Relaxed point defects in CaGeO3 (Pnma)

Each is one defect in a periodic cell, named by the atoms that it adds and removes. Nearby atoms may have rearranged, and its site needn't be the most stable one. Unless it was free, the lattice is the bulk crystal's, which may come from another functional.

O in place of one Ca atom (Ca15Ge16O49, charge -2), loosely relaxed in r2SCAN:
80
Lattice="0 0 10.5217 -5.2854 -7.4484 5.2609 5.2854 -7.4484 5.2609" pbc="T T T"
Ca -0.208 -1.837 2.647
O 1.121 -3.472 3.72
O -1.506 -3.435 4.118
O -0.104 -5.587 4.869
Ge -0.005 -3.73 5.25
Ge 0.034 -0.063 5.214
Ca -2.489 -5.587 5.342
Ca 2.863 -5.585 5.332
O 0.075 -1.879 5.647
O -3.734 -7.274 6.34
O 1.492 -7.176 6.36
O 1.492 -3.993 6.359
O 4.07 -7.26 6.687
O -1.152 -7.199 6.744
O -1.152 -3.973 6.741
O -2.552 -9.336 7.499
O 2.681 -9.317 7.539
Ca 0.096 -5.585 7.838
Ge 2.64 -11.172 7.89
Ca -0.2 -9.306 7.941
Ge -2.714 -7.415 7.891
Ge 2.666 -7.415 7.885
Ca -0.202 -1.868 7.938
O -2.572 -5.586 8.244
O 2.393 -5.585 8.216
O 1.125 -10.919 9.022
O 1.136 -7.731 9.005
O 1.14 -3.44 9.005
O -4.068 -7.886 9.084
O -1.482 -10.926 9.345
O 3.761 -7.767 9.415
O -1.502 -7.73 9.377
O -1.499 -3.439 9.371
O -0.04 -13.036 10.149
O -0.096 -5.584 10.141
Ca 2.97 -5.587 10.441
Ca -2.778 -9.373 10.496
Ca 2.423 -9.33 10.469
Ge 0.005 -7.437 10.501
Ca -2.474 -5.586 10.527
Ge 0.006 -3.733 10.498
Ge 0.006 -14.861 10.569
Ge 0.004 -11.209 10.57
O 0.045 -9.299 10.867
O 0.046 -1.873 10.868
O 1.551 -11.346 11.603
O 1.535 -7.139 11.604
O 1.534 -4.032 11.606
O -3.768 -7.162 11.652
O -1.213 -11.371 11.948
O -1.121 -7.175 12.023
O 4.182 -7.125 11.968
O -1.124 -3.992 12.018
O -2.595 -9.305 12.793
O 2.73 -9.284 12.757
Ge -2.616 -11.203 13.145
Ge -2.644 -7.451 13.15
Ge 2.655 -7.438 13.114
Ca 0.214 -5.583 13.093
Ge 2.571 -11.205 13.152
Ca -0.201 -9.336 13.166
O -2.692 -5.587 13.537
O 2.598 -5.586 13.523
O -0.288 -13.029 13.939
O 1.122 -7.7 14.242
O -4.159 -7.705 14.278
O 1.221 -10.735 14.351
O -1.505 -7.74 14.642
O 3.804 -7.696 14.605
O -1.521 -10.849 14.676
O 0.164 -13.036 15.363
Ge 0.035 -11.108 15.736
Ca -2.863 -9.29 15.734
Ca 2.514 -9.246 15.763
Ge -0.005 -7.444 15.772
O 0.079 -9.293 16.172
O 1.513 -11.464 16.919
O -1.105 -11.496 17.227
Ca 0.196 -13.035 18.394
Ge -2.63 -11.182 18.376

O in place of one Ca atom (Ca15Ge16O49, charge -4), loosely relaxed in r2SCAN:
80
Lattice="0 0 10.5217 -5.2854 -7.4484 5.2609 5.2854 -7.4484 5.2609" pbc="T T T"
Ge 2.629 -3.734 2.638
Ca -0.18 -1.851 2.654
O 1.063 -3.501 3.774
O -1.573 -3.388 4.134
O -0.209 -5.586 4.864
Ge -5.267 -7.45 5.283
Ge -0.078 -7.435 5.275
Ca -2.625 -5.586 5.27
Ge -0.08 -3.738 5.277
Ca 2.929 -5.585 5.372
O 0.014 -1.852 5.641
O -3.641 -7.538 6.15
O 1.472 -7.149 6.367
O 1.469 -4.023 6.37
O 4.149 -7.212 6.731
O -1.2 -7.171 6.766
O -1.203 -4.004 6.765
O 2.72 -9.291 7.469
O -2.627 -9.401 7.597
Ge -2.968 -7.049 7.849
Ge 2.597 -11.123 7.906
Ge 2.668 -7.431 7.857
Ca 0.135 -5.584 7.885
Ca -0.349 -9.203 7.958
Ca -0.355 -1.971 7.96
O 2.511 -5.586 8.217
O -2.046 -5.591 8.593
O 1.041 -10.865 8.924
O 1.156 -7.707 9.008
O 1.158 -3.466 9.009
O -4.112 -7.822 9.074
O -1.522 -10.969 9.422
O 3.778 -7.707 9.371
O -1.49 -7.778 9.476
O -1.488 -3.399 9.476
O 0.051 -13.032 10.126
O 0.022 -5.586 10.239
Ca -2.858 -9.335 10.416
Ge 0.017 -11.168 10.546
Ge -0.031 -7.452 10.526
Ca 2.827 -5.585 10.5
Ge -0.032 -3.718 10.527
Ca 2.477 -9.204 10.568
Ca -2.369 -5.584 10.756
O 0.057 -9.278 10.897
O 0.054 -1.891 10.895
O 1.64 -11.083 11.423
O -3.767 -7.188 11.629
O 1.495 -7.133 11.651
O 1.494 -4.035 11.656
O -1.138 -11.412 11.989
O 4.124 -7.132 11.985
O -1.128 -7.169 12.106
O -1.127 -4.002 12.106
O 1.267 -13.046 12.679
O -2.561 -9.33 12.731
O 2.658 -9.206 12.861
Ge 2.307 -11.593 13.111
Ge -2.616 -11.189 13.118
Ca 0.21 -5.586 13.124
Ca -0.173 -9.323 13.177
Ge -2.689 -7.498 13.166
Ge 2.629 -7.429 13.16
O -2.758 -5.586 13.506
O 2.568 -5.583 13.568
O -4.249 -7.752 14.177
O 1.176 -10.806 14.334
O 1.06 -7.665 14.293
O -1.502 -10.915 14.628
O -1.574 -7.781 14.658
O 3.762 -7.644 14.687
O -0.042 -13.034 15.441
Ge 0.001 -14.853 15.745
Ge 0.003 -11.216 15.746
Ca 2.428 -9.287 15.669
Ca -2.81 -9.422 15.821
O 0.019 -9.32 16.16
O 1.515 -11.435 16.898
O -1.161 -11.481 17.245
Ca 0.177 -13.034 18.338

O in place of one Ca atom (Ca15Ge16O49, charge -1, atomic moments summing to 0.8 μB), loosely relaxed in r2SCAN:
80
Lattice="0 0 10.5217 -5.2854 -7.4484 5.2609 5.2854 -7.4484 5.2609" pbc="T T T"
Ca -0.197 -1.867 2.626
O 1.136 -3.47 3.755
O -1.504 -3.439 4.117
O -0.11 -5.586 4.874
Ge 0.019 -0.128 5.228
Ge -0.013 -7.426 5.266
Ca -2.507 -5.587 5.345
Ca 2.877 -5.586 5.32
Ge -0.013 -3.746 5.266
O 0.067 -1.91 5.686
O -3.736 -7.284 6.35
O 1.493 -7.142 6.386
O 1.49 -4.031 6.39
O 4.083 -7.263 6.685
O -1.152 -7.161 6.769
O -1.154 -4.011 6.766
O -2.53 -9.338 7.501
O 2.666 -9.327 7.52
Ca 0.17 -5.585 7.844
Ge -2.709 -7.42 7.895
Ge 2.674 -7.428 7.875
Ca -0.192 -9.287 7.97
Ca -0.191 -1.886 7.969
O -2.684 -5.586 8.281
O 2.542 -5.586 8.264
O 1.127 -10.916 9.015
O 1.155 -7.705 9.019
O 1.156 -3.467 9.022
O -4.082 -7.905 9.085
O -1.468 -10.942 9.331
O 3.788 -7.769 9.385
O -1.506 -7.713 9.38
O -1.504 -3.459 9.377
O -0.021 -13.034 10.157
O -0.05 -5.586 10.154
Ca -2.768 -9.386 10.489
Ca 2.43 -9.328 10.469
Ge -0.004 -7.446 10.504
Ca 2.803 -5.587 10.538
Ge -0.004 -3.726 10.504
Ge 0.015 -14.86 10.569
Ge 0.014 -11.209 10.569
Ca -2.422 -5.585 10.553
O 0.04 -9.299 10.842
O 0.04 -1.873 10.842
O 1.547 -11.336 11.613
O 1.499 -7.174 11.644
O -3.804 -7.12 11.622
O 1.497 -4 11.648
O -1.206 -11.356 11.941
O 4.164 -7.096 11.922
O -1.143 -7.173 12.014
O -1.145 -3.999 12.011
O -2.62 -9.293 12.781
O 2.756 -9.282 12.762
Ge -2.612 -11.193 13.137
Ca -0.197 -9.308 13.148
Ge -2.661 -7.441 13.145
Ge 2.654 -7.445 13.127
Ca 0.191 -5.585 13.111
Ge 2.576 -11.201 13.156
O -2.706 -5.586 13.532
O 2.595 -5.586 13.501
O 0.014 -13.036 13.808
O 1.205 -10.717 14.349
O -4.16 -7.704 14.273
O 1.133 -7.702 14.273
O -1.495 -10.85 14.642
O -1.506 -7.733 14.641
O 3.815 -7.677 14.595
O 0.015 -13.034 15.157
Ca -2.855 -9.293 15.729
Ca 2.517 -9.235 15.748
Ge 0.019 -11.044 15.75
O 0.067 -9.262 16.208
O 1.478 -11.501 16.887
O -1.124 -11.523 17.18
Ca 0.17 -13.033 18.401
Ge -2.633 -11.176 18.389
Ge 2.624 -11.179 18.407

O in place of one Ca atom (Ca15Ge16O49, charge -3, atomic moments summing to 0.9 μB), relaxed in r2SCAN:
80
Lattice="0 0 10.5217 -5.2854 -7.4484 5.2609 5.2854 -7.4484 5.2609" pbc="T T T"
Ge 2.619 -3.719 2.629
Ca -0.192 -1.831 2.649
O 1.071 -3.49 3.748
O -1.556 -3.404 4.124
O -0.19 -5.586 4.869
Ge -5.279 -7.446 5.292
Ge -0.064 -7.44 5.261
Ca -2.615 -5.586 5.335
Ca 2.914 -5.586 5.338
Ge -0.063 -3.733 5.261
O 0.019 -1.865 5.628
O -3.68 -7.491 6.206
O 1.48 -7.154 6.358
O 1.479 -4.019 6.361
O 4.141 -7.202 6.737
O -1.183 -7.178 6.765
O -1.184 -3.994 6.762
O 2.702 -9.289 7.503
O -2.615 -9.341 7.573
O -3.801 -5.588 7.596
Ca 0.162 -5.585 7.845
Ge 2.599 -11.138 7.909
Ca -0.287 -9.267 7.933
Ge 2.666 -7.421 7.867
Ge -2.798 -7.261 7.893
Ca -0.286 -1.906 7.931
O 2.498 -5.586 8.241
O -2.07 -5.584 8.583
O 1.057 -10.877 8.958
O 1.127 -7.708 9
O 1.129 -3.464 9.002
O -4.113 -7.831 9.084
O -1.532 -10.965 9.408
O -1.52 -7.806 9.401
O 3.761 -7.705 9.387
O -1.518 -3.364 9.398
O 0.047 -13.035 10.148
O -0.039 -5.586 10.199
Ca -2.859 -9.347 10.459
Ca 2.44 -9.237 10.519
Ge -0.049 -7.45 10.5
Ca 2.84 -5.586 10.527
Ge -0.049 -3.722 10.5
Ge 0.007 -11.175 10.555
Ca -2.462 -5.586 10.731
O 0.009 -9.278 10.875
O 0.009 -1.895 10.874
O 1.605 -11.129 11.471
O 1.486 -7.162 11.637
O 1.485 -4.011 11.641
O -3.79 -7.206 11.654
O -1.145 -11.421 11.998
O 4.121 -7.181 12.003
O -1.156 -7.166 12.054
O -1.157 -4.006 12.052
O -2.583 -9.332 12.763
O 2.671 -9.279 12.833
Ge -2.619 -11.2 13.128
Ca 0.189 -5.586 13.106
Ge 2.49 -11.358 13.155
Ca -0.192 -9.343 13.171
Ge -2.686 -7.483 13.17
Ge 2.618 -7.454 13.151
O -2.752 -5.587 13.52
O 2.562 -5.586 13.528
O -4.23 -7.743 14.214
O 1.175 -10.791 14.348
O 1.07 -7.683 14.267
O -1.522 -10.915 14.646
O -1.558 -7.769 14.648
O 3.752 -7.655 14.671
O -0.047 -13.034 15.497
Ge -0.004 -14.864 15.737
Ge -0.003 -11.204 15.738
Ca 2.429 -9.272 15.721
Ca -2.845 -9.385 15.781
O 0.021 -9.307 16.152
O 1.494 -11.416 16.919
O -1.165 -11.439 17.262
Ca 0.156 -13.034 18.347

O in place of one Ca atom (Ca15Ge16O49, charge +1, atomic moments summing to 0.9 μB), loosely relaxed in r2SCAN:
80
Lattice="0 0 10.5217 -5.2854 -7.4484 5.2609 5.2854 -7.4484 5.2609" pbc="T T T"
Ge -2.611 -3.691 2.619
Ca -0.149 -1.88 2.708
O 1.165 -3.504 3.787
O -1.491 -3.463 4.124
O -0.033 -5.587 4.917
Ca 2.7 -5.586 5.16
Ge 0.01 -7.445 5.281
Ca -2.433 -5.585 5.288
Ge 0.012 -3.727 5.282
O 0.062 -1.864 5.576
O -3.705 -7.253 6.3
O 1.542 -7.18 6.418
O 1.541 -3.994 6.42
O -1.127 -7.221 6.761
O 4.178 -6.769 6.801
O -1.128 -3.951 6.758
O 2.819 -9.21 7.506
O -2.588 -9.301 7.588
Ge -2.632 -11.159 7.892
Ca -0.219 -9.295 7.894
Ge -2.713 -7.398 7.881
Ca 0.035 -5.585 7.923
Ca -0.219 -1.879 7.893
Ge 2.556 -7.4 7.997
Ge 2.556 -3.771 7.997
O -2.578 -5.586 8.229
O 2.34 -5.586 8.398
O 1.168 -10.835 8.956
O -4.129 -7.744 9.034
O 1.098 -7.81 9.073
O 1.099 -3.362 9.075
O -1.501 -10.971 9.443
O -1.505 -7.69 9.391
O 3.768 -7.67 9.409
O -1.504 -3.481 9.388
O 0.062 -13.034 10.015
O -0.045 -5.586 10.238
Ge 0.106 -11.225 10.441
Ca -2.807 -9.305 10.472
Ca 2.489 -9.313 10.519
Ge -0.023 -7.48 10.54
Ge -5.267 -7.441 10.478
Ca -2.477 -5.586 10.543
Ge -0.023 -3.693 10.54
Ca 2.852 -5.587 10.65
O -0.031 -9.404 10.93
O -0.029 -1.769 10.93
O 1.579 -11.367 11.564
O -3.738 -7.245 11.635
O 1.504 -7.258 11.651
O 1.502 -3.916 11.653
O -1.115 -7.214 12.04
O 4.17 -7.239 12.034
O -1.117 -3.958 12.037
O -1.108 -11.852 12.06
O -0.488 -13.034 12.645
O -2.468 -9.41 12.764
O 2.698 -9.32 12.849
Ge 2.573 -11.223 13.143
Ge -2.612 -7.482 13.141
Ca 0.168 -5.585 13.102
Ca -0.151 -9.295 13.23
Ge 2.654 -7.462 13.153
O 2.581 -5.587 13.399
O -2.686 -5.586 13.474
O -4.119 -7.787 14.215
O 1.158 -10.877 14.298
O 1.163 -7.67 14.306
O -1.494 -7.71 14.648
O -1.516 -10.949 14.667
O 3.783 -7.65 14.706
O -0.009 -13.034 15.583
Ge 0.018 -11.179 15.739
Ca 2.478 -9.314 15.735
Ge -5.179 -7.396 15.702
Ca -2.797 -9.307 15.78
O 0.063 -9.308 16.099
O 1.546 -11.376 16.898
O -1.118 -11.383 17.292
Ca 0.241 -13.033 18.26

O in place of one Ge atom (Ca16Ge15O49, charge +2, atomic moments summing to 1.7 μB), loosely relaxed in r2SCAN:
80
Lattice="0 0 10.5217 -5.2854 -7.4484 5.2609 5.2854 -7.4484 5.2609" pbc="T T T"
Ca -0.115 -1.823 2.742
O 1.159 -3.488 3.764
O -1.444 -3.465 4.074
O -0.047 -5.594 4.963
Ca -2.473 -5.636 5.288
Ca 2.829 -5.584 5.332
Ge 0.007 -3.724 5.253
O 0.05 -1.851 5.574
O 1.537 -7.256 6.347
O 1.513 -3.957 6.402
O -3.717 -7.201 6.5
O -1.129 -3.929 6.735
O -1.071 -7.267 6.767
O 4.004 -6.921 6.964
O 2.826 -9.299 7.487
O -2.602 -9.362 7.558
Ca 0.155 -5.588 7.736
Ge 2.659 -11.145 7.876
Ca -0.216 -9.372 7.864
Ge -2.585 -7.451 7.893
Ge 2.554 -7.502 7.947
Ge -2.609 -3.72 7.892
Ca -0.158 -1.842 7.869
O 2.512 -5.578 8.237
O -2.568 -5.562 8.253
O 1.189 -10.836 9.03
O 1.084 -7.804 8.979
O -4.117 -7.651 9.072
O 1.12 -3.397 9.051
O -1.483 -10.984 9.385
O -1.524 -7.809 9.388
O -1.473 -3.387 9.365
O 3.718 -7.699 9.464
O -0.12 -5.657 10.014
O -0.182 -12.846 10.099
Ge -0.028 -3.907 10.434
Ca 2.501 -9.374 10.472
Ca -2.855 -9.348 10.484
Ge -0.033 -7.477 10.461
Ge 5.238 -7.44 10.522
Ca -2.535 -5.607 10.538
Ca 2.846 -5.528 10.516
Ge 0.04 -11.081 10.567
O 0.083 -9.285 10.947
O -0.04 -1.71 10.907
O 1.461 -7.102 11.526
O 1.546 -11.441 11.645
O 1.446 -3.946 11.608
O -3.829 -7.21 11.67
O -1.13 -3.967 11.933
O -1.131 -7.136 11.968
O -1.104 -11.401 12.074
O 4.136 -7.182 12.109
O -2.563 -9.299 12.784
O 2.725 -9.266 12.803
Ge 2.489 -7.418 12.96
Ca 0.321 -13.034 13.068
Ge -2.552 -7.427 13.112
Ge 2.622 -3.76 13.117
Ge -2.627 -11.149 13.156
Ca 0.089 -5.525 13.174
Ca -0.197 -9.355 13.255
O 2.526 -5.63 13.518
O -2.624 -5.549 13.473
O -4.052 -7.623 14.155
O 1.152 -10.953 14.276
O 1.207 -7.742 14.266
O -1.45 -7.688 14.633
O -1.553 -10.903 14.688
O 3.901 -7.88 14.896
O -0.067 -13.039 15.416
Ca 2.354 -9.42 15.747
Ge -0.031 -11.195 15.774
Ca -2.887 -9.195 15.752
O 4.863 -7.892 15.827
Ge 0.028 -7.466 15.781
O 0.043 -9.342 16.087
O 1.49 -11.423 16.922
O -1.154 -11.489 17.288
Ca 0.236 -13.045 18.398

O in place of one Ge atom (Ca16Ge15O49, charge -2), loosely relaxed in r2SCAN:
80
Lattice="0 0 10.5217 -5.2854 -7.4484 5.2609 5.2854 -7.4484 5.2609" pbc="T T T"
Ge -2.621 -3.698 2.632
Ge 2.653 -3.738 2.649
Ca -0.205 -1.686 2.633
O 1.107 -3.451 3.719
O -1.466 -3.404 4.097
O -0.165 -5.58 4.921
Ca -2.742 -5.78 5.196
Ge -0.011 -3.735 5.243
Ge 0.011 -7.439 5.264
Ca 3.064 -5.684 5.422
O 0.083 -1.841 5.582
O 1.489 -7.162 6.385
O 1.535 -4.002 6.357
O -3.705 -7.318 6.516
O -1.064 -7.263 6.797
O -1.074 -3.886 6.784
O 4.05 -7.153 6.99
O -2.536 -9.368 7.545
O 2.668 -9.309 7.581
Ca 0.145 -5.573 7.749
Ca -0.095 -1.787 7.827
Ca -0.181 -9.351 7.9
Ge -2.594 -7.464 7.897
Ge -2.615 -3.716 7.872
Ge 2.613 -7.396 7.968
O -2.603 -5.574 8.239
O 2.407 -5.514 8.359
O 1.167 -10.877 9.023
O 1.104 -7.754 9.014
O -4.146 -7.695 9.044
O 1.105 -3.304 9.036
O -1.511 -10.878 9.413
O -1.509 -7.752 9.416
O -1.534 -3.452 9.368
O 3.693 -7.679 9.565
O -0.373 -0.784 9.932
O -0.08 -5.599 10.073
O 0.043 -12.91 10.259
Ca -2.881 -9.334 10.421
Ge 0.004 -11.15 10.534
Ca 2.463 -9.371 10.474
Ge 0.011 -7.455 10.5
Ca -2.481 -5.556 10.522
Ge -0.025 -3.79 10.452
Ca 2.869 -5.536 10.587
O 0.096 -9.304 10.929
O -0.34 -1.868 10.896
O -3.733 -7.152 11.555
O 1.516 -7.114 11.61
O 1.478 -3.933 11.616
O 1.585 -11.396 11.653
O -1.073 -7.137 11.997
O -1.124 -3.966 11.964
O -1.1 -11.448 12.115
O 4.215 -7.159 12.147
O -2.517 -9.328 12.688
O 2.735 -9.272 12.768
Ca 0.294 -13.158 12.91
Ge -2.561 -7.453 13.049
Ge 2.593 -7.449 13.097
Ge -2.641 -11.158 13.164
Ca -0.194 -9.359 13.233
Ca 0.147 -5.525 13.168
O -2.573 -5.529 13.433
O 2.562 -5.604 13.576
O -3.927 -7.587 14.132
O 1.128 -7.708 14.242
O 1.148 -10.909 14.282
O -1.433 -7.745 14.635
O -1.569 -10.839 14.716
O 3.528 -7.751 14.871
O -0.087 -13.02 15.335
Ca -2.98 -9.131 15.742
Ge 0.004 -14.858 15.779
Ge -0.026 -11.194 15.772
Ca 2.388 -9.414 15.842
O 0.089 -9.337 16.14
O 1.495 -11.452 16.911
O -1.121 -11.517 17.314
Ca 0.265 -13.07 18.529

O in place of one Ge atom (Ca16Ge15O49, charge -4), loosely relaxed in r2SCAN:
80
Lattice="0 0 10.5217 -5.2854 -7.4484 5.2609 5.2854 -7.4484 5.2609" pbc="T T T"
Ca -0.084 -1.661 2.403
Ge -2.615 -3.726 2.682
O 1.087 -3.409 3.731
O -1.471 -3.444 4.154
O -0.16 -5.582 4.952
Ca -2.691 -5.764 5.285
Ge 0.001 -3.717 5.293
Ge -0.003 -0.012 5.309
Ca 3.19 -5.784 5.352
O 0.065 -1.86 5.776
O 1.597 -4.048 6.305
O 1.512 -7.172 6.357
O -3.72 -7.339 6.558
O -1.049 -7.286 6.82
O -1.09 -3.988 6.786
O 4.066 -7.203 6.951
O -2.553 -9.395 7.529
O 2.747 -9.325 7.627
Ca 0.215 -5.584 7.738
Ca -0.19 -9.356 7.855
Ge -2.591 -7.479 7.917
Ge -2.602 -3.709 7.87
Ge 2.638 -7.424 7.962
O -2.644 -5.611 8.248
Ca -0.249 -1.65 8.249
O 2.49 -5.561 8.337
O 1.137 -3.432 8.933
O 1.171 -10.794 9.03
O 1.089 -7.758 8.984
O -4.149 -7.767 9.092
O -1.541 -3.507 9.349
O -1.492 -10.895 9.421
O -1.516 -7.8 9.423
O 3.72 -7.682 9.544
O -0.118 -5.598 10.042
O 0.199 -12.819 10.347
Ca -2.912 -9.362 10.448
Ca 2.483 -9.348 10.452
Ge -0.01 -7.433 10.491
Ca -2.504 -5.549 10.534
Ge 0.019 -3.787 10.484
Ge 0.037 -11.089 10.555
Ca 2.94 -5.534 10.57
O -0.038 -2.033 10.737
O 0.093 -9.269 10.963
O 1.51 -7.079 11.518
O -3.746 -7.147 11.605
O 1.504 -4.078 11.649
O 1.602 -11.348 11.685
O -1.115 -7.086 11.985
O -1.188 -4.028 11.977
O -1.079 -11.45 12.122
O 4.131 -7.117 12.085
O -2.445 -9.332 12.681
O 2.657 -9.28 12.713
Ca 0.297 -13.158 12.912
Ge 2.472 -7.429 13.035
Ge -2.638 -11.172 13.136
Ge -2.563 -7.471 13.088
Ca 0.116 -5.495 13.207
Ge 2.642 -3.757 13.172
Ca -0.191 -9.412 13.278
O -2.627 -5.546 13.523
O 2.542 -5.571 13.564
O 0.899 -7.605 14.06
O -3.906 -7.671 14.182
O 1.171 -10.937 14.306
O -1.545 -10.866 14.734
O -1.483 -7.761 14.704
O 3.178 -7.798 14.679
O 4.501 -7.269 14.744
O -0.031 -13.037 15.348
Ca -3.056 -9.147 15.73
Ge 0.016 -11.197 15.79
Ge 0.026 -7.45 15.755
Ca 2.61 -9.483 15.939
O 0.201 -9.329 16.111
O 1.511 -11.439 16.942
O -1.081 -11.5 17.333
Ca 0.224 -13.156 18.613

O in place of one Ge atom (Ca16Ge15O49, charge +1, atomic moments summing to 0.9 μB), loosely relaxed in r2SCAN:
80
Lattice="0 0 10.5217 -5.2854 -7.4484 5.2609 5.2854 -7.4484 5.2609" pbc="T T T"
Ca -0.149 -1.814 2.743
O 1.134 -3.491 3.749
O -1.462 -3.459 4.08
O -0.086 -5.591 4.962
Ca -2.546 -5.661 5.245
Ge -0.001 -3.728 5.256
Ca 2.911 -5.594 5.353
O 0.046 -1.852 5.583
O 1.555 -7.235 6.333
O 1.523 -3.981 6.383
O -3.667 -7.19 6.484
O -1.053 -7.274 6.79
O -1.118 -3.916 6.754
O 4.062 -7.018 6.977
O -2.614 -9.358 7.535
O 2.796 -9.304 7.481
Ca 0.158 -5.581 7.731
Ca -0.231 -9.37 7.869
Ge 2.559 -7.489 7.943
Ge -2.603 -7.445 7.903
Ge -2.604 -3.718 7.897
Ca -0.13 -1.806 7.886
O 2.502 -5.579 8.248
O -2.576 -5.556 8.269
O 1.183 -10.834 9.017
O 1.074 -7.794 8.976
O -4.153 -7.675 9.04
O 1.109 -3.408 9.04
O -1.499 -10.94 9.385
O -1.538 -7.805 9.393
O -1.478 -3.387 9.381
O 3.709 -7.707 9.471
O -0.131 -5.659 10.019
O -0.062 -12.882 10.167
Ge -0.019 -3.906 10.441
Ge 0.034 -11.101 10.545
Ca 2.495 -9.38 10.489
Ca -2.877 -9.339 10.468
Ge -0.045 -7.482 10.468
Ge 5.272 -7.428 10.512
Ca -2.525 -5.597 10.55
Ca 2.859 -5.53 10.516
O 0.091 -9.294 10.94
O -0.036 -1.715 10.929
O 1.462 -7.098 11.526
O -3.794 -7.181 11.61
O 1.455 -3.972 11.607
O 1.567 -11.402 11.652
O -1.125 -3.97 11.939
O -1.13 -7.16 11.985
O -1.107 -11.418 12.073
O 4.141 -7.165 12.094
O -2.576 -9.316 12.76
O 2.754 -9.247 12.823
Ca 0.33 -13.043 13.026
Ge 2.495 -7.409 12.962
Ge -2.615 -7.441 13.097
Ge 2.625 -3.75 13.129
Ge -2.632 -11.156 13.153
Ca -0.222 -9.342 13.243
Ca 0.074 -5.54 13.186
O -2.626 -5.546 13.445
O 2.543 -5.628 13.541
O -4.045 -7.654 14.182
O 1.144 -10.931 14.271
O 1.205 -7.74 14.262
O -1.436 -7.688 14.616
O -1.565 -10.885 14.69
O 3.913 -7.872 14.931
O -0.084 -13.031 15.372
Ca 2.349 -9.409 15.737
Ca -2.913 -9.144 15.723
Ge -0.036 -11.196 15.771
Ge 0.016 -7.458 15.784
O 4.875 -7.885 15.857
O 0.05 -9.338 16.098
O 1.485 -11.425 16.907
O -1.146 -11.501 17.296
Ca 0.234 -13.078 18.448
Ge 2.649 -11.146 18.39

O in place of one Ge atom (Ca16Ge15O49, charge -1, atomic moments summing to 0.9 μB), loosely relaxed in r2SCAN:
80
Lattice="0 0 10.5217 -5.2854 -7.4484 5.2609 5.2854 -7.4484 5.2609" pbc="T T T"
Ge -2.628 -3.702 2.629
Ca -0.198 -1.715 2.671
O 1.114 -3.468 3.72
O -1.476 -3.419 4.097
O -0.155 -5.582 4.927
Ca -2.688 -5.711 5.233
Ge -0.005 -3.733 5.232
Ge 0.015 -7.444 5.262
Ca 3.035 -5.647 5.419
O 0.073 -1.836 5.545
O 1.5 -7.163 6.381
O 1.52 -3.981 6.373
O -3.696 -7.304 6.496
O -1.065 -7.26 6.786
O -1.085 -3.886 6.767
O 4.055 -7.152 7.004
O -2.547 -9.369 7.547
O 2.672 -9.31 7.573
Ca 0.139 -5.574 7.75
Ca -0.094 -1.829 7.783
Ca -0.185 -9.354 7.895
Ge -2.591 -7.47 7.888
Ge -2.615 -3.712 7.88
Ge 2.58 -7.416 7.959
O -2.592 -5.573 8.22
O 2.421 -5.524 8.336
O 1.162 -10.883 9.02
O 1.096 -7.762 9.016
O -4.14 -7.668 9.036
O 1.103 -3.306 9.055
O -1.51 -10.893 9.408
O -1.513 -7.753 9.41
O -1.522 -3.458 9.372
O 3.696 -7.669 9.536
O -0.363 -0.834 9.922
O -0.08 -5.608 10.07
O 0.045 -12.91 10.276
Ca -2.876 -9.333 10.428
Ge 0.009 -11.141 10.535
Ca 2.465 -9.364 10.48
Ge 0.006 -7.457 10.495
Ca -2.49 -5.565 10.512
Ge -0.023 -3.813 10.464
Ca 2.863 -5.533 10.571
O 0.084 -9.301 10.928
O -0.384 -1.848 10.913
O -3.745 -7.169 11.57
O 1.513 -7.119 11.607
O 1.477 -3.947 11.619
O 1.581 -11.362 11.663
O -1.078 -7.138 11.99
O -1.125 -3.965 11.971
O -1.113 -11.436 12.103
O 4.206 -7.165 12.141
O -2.541 -9.314 12.713
O 2.761 -9.262 12.798
Ca 0.309 -13.136 12.898
Ge -2.541 -7.431 13.062
Ge 2.583 -7.44 13.085
Ge -2.643 -11.154 13.172
Ca -0.19 -9.362 13.24
Ca 0.149 -5.527 13.167
Ge 2.652 -3.741 13.162
O -2.584 -5.537 13.449
O 2.575 -5.615 13.58
O -3.954 -7.599 14.109
O 1.154 -10.917 14.286
O 1.15 -7.72 14.258
O -1.439 -7.733 14.63
O -1.564 -10.848 14.71
O 3.594 -7.741 14.925
O -0.083 -13.017 15.339
Ca -2.956 -9.144 15.75
Ge -0.003 -14.85 15.775
Ge -0.026 -11.19 15.775
Ca 2.373 -9.418 15.823
O 0.077 -9.332 16.136
O 1.497 -11.453 16.913
O -1.12 -11.518 17.313
Ca 0.252 -13.067 18.535
